Relaxed structures: P63/mmc NiSb(10-11) on Fm-3m Al(100)

1 cell of NiSb(10-11) on 3 of Al(100), with [1-210] along [001]; the film is strained by +1.6% and −2.6% in the plane and +0.6% along its normal. The learned potential PET-MAD placed the film on the substrate, for up to three pairs of terminations. DFT then relaxed up to 6 Å on each side of the interface, with the rest of the substrate held and the rest of the film rigid, and the same atoms of each slab alone.

The interface (18 Al, 10 Ni and 10 Sb atoms), relaxed in r2SCAN+rVV10:
38
Lattice="2.8127 2.8127 0 -5.6254 2.8127 0 0 0 38.4" pbc="T T F"
Al -1.409 1.403 7.011
Al -4.221 4.216 7.011
Al -1.409 4.216 7.011
Al -2.815 2.811 9.04
Al -0.002 2.811 9.04
Al 2.81 2.811 9.04
Al -1.407 1.406 11.054
Al 1.406 1.406 11.054
Al -1.407 4.219 11.054
Al -2.808 2.806 13.082
Al 0.013 2.812 13.107
Al -2.817 5.619 13.106
Al -4.214 4.221 15.127
Al -1.373 4.179 15.09
Al -1.427 1.417 15.205
Al -2.784 5.604 16.997
Al -2.828 2.825 17.108
Al 0.016 2.79 17.335
Ni -1.478 4.286 18.504
Sb -0.284 0.298 19.722
Ni -0.003 2.827 19.891
Sb -2.586 2.59 20.115
Ni -4.183 4.196 21.352
Sb -0.164 2.98 22.538
Ni -2.725 2.737 22.759
Sb -2.47 5.3 22.986
Ni -1.271 1.268 24.179
Sb -2.871 2.868 25.372
Ni -2.62 5.43 25.598
Sb 0.442 2.368 25.824
Ni -1.163 3.974 26.994
Sb -2.756 5.563 28.244
Ni 0.292 2.518 28.429
Sb -2.259 2.258 28.605
Ni -3.88 3.871 29.84
Ni -2.356 2.344 31.057
Sb 0.135 2.666 31.079
Sb -2.082 4.885 31.513

The strained slab of P63/mmc NiSb(10-11) alone (10 Ni and 10 Sb atoms), relaxed in r2SCAN+rVV10:
20
Lattice="2.8127 2.8127 0 -5.6254 2.8127 0 0 0 25.92" pbc="T T F"
Ni -1.555 4.363 6.618
Sb -0.36 0.364 7.4
Sb -2.584 2.581 7.887
Ni -0.038 2.855 7.872
Ni -4.184 4.188 9.143
Sb -0.144 2.961 10.382
Ni -2.713 2.718 10.521
Sb -2.472 5.291 10.726
Ni -1.254 1.259 11.958
Sb -2.854 2.859 13.151
Ni -2.603 5.421 13.377
Sb 0.459 2.359 13.603
Ni -1.146 3.965 14.773
Sb -2.739 5.553 16.023
Ni 0.309 2.509 16.208
Sb -2.242 2.249 16.384
Ni -3.863 3.862 17.619
Ni -2.339 2.334 18.836
Sb 0.152 2.657 18.858
Sb -2.065 4.875 19.291

The interface (18 Al, 10 Ni and 10 Sb atoms), relaxed in r2SCAN+rVV10:
38
Lattice="2.8127 2.8127 0 -5.6254 2.8127 0 0 0 38.4" pbc="T T F"
Al -1.409 1.403 6.81
Al -4.221 4.216 6.81
Al -1.409 4.216 6.81
Al -2.815 2.811 8.839
Al -0.002 2.811 8.839
Al 2.81 2.811 8.839
Al -1.407 1.406 10.853
Al 1.406 1.406 10.853
Al -1.407 4.219 10.853
Al -5.624 2.813 12.886
Al -2.819 2.807 12.889
Al 0.012 2.819 12.882
Al -1.387 1.437 14.907
Al -4.223 4.208 14.918
Al -1.43 4.208 14.901
Al 0.036 2.929 16.826
Al -2.804 5.566 16.859
Al -2.87 2.76 16.95
Sb -0.394 1.519 19.135
Ni -0.111 4.141 19.107
Sb -2.632 3.877 19.507
Ni 1.314 2.587 20.716
Sb -0.268 4.225 21.85
Ni -2.831 3.96 22.138
Sb 0.228 0.892 22.373
Ni -1.369 2.514 23.534
Sb -2.984 4.115 24.732
Ni 0.079 1.052 24.958
Sb 0.329 3.615 25.183
Ni -4.083 2.402 26.378
Sb -0.056 1.184 27.586
Ni 0.193 3.752 27.792
Sb -2.377 3.51 27.962
Ni 1.646 2.292 29.186
Sb 0.036 3.901 30.415
Ni -2.509 3.635 30.482
Sb -4.996 3.312 30.925
Ni -0.987 2.107 31.708

The strained slab of P63/mmc NiSb(10-11) alone (10 Ni and 10 Sb atoms), relaxed in r2SCAN+rVV10:
20
Lattice="2.8127 2.8127 0 -5.6254 2.8127 0 0 0 25.92" pbc="T T F"
Sb -0.511 1.652 6.623
Sb -2.689 3.845 7.048
Ni -0.207 4.174 7.095
Ni 1.33 2.616 8.258
Sb -0.266 4.209 9.553
Ni -2.827 3.957 9.7
Sb 0.222 0.912 9.865
Ni -1.355 2.49 11.157
Sb -2.968 4.1 12.316
Ni 0.095 1.036 12.542
Sb 0.345 3.6 12.767
Ni -4.067 2.386 13.962
Sb -0.039 1.169 15.17
Ni 0.209 3.736 15.376
Sb -2.361 3.494 15.546
Ni 1.662 2.276 16.77
Sb 0.053 3.886 17.999
Ni -2.493 3.619 18.066
Sb -4.98 3.297 18.509
Ni -0.971 2.092 19.292
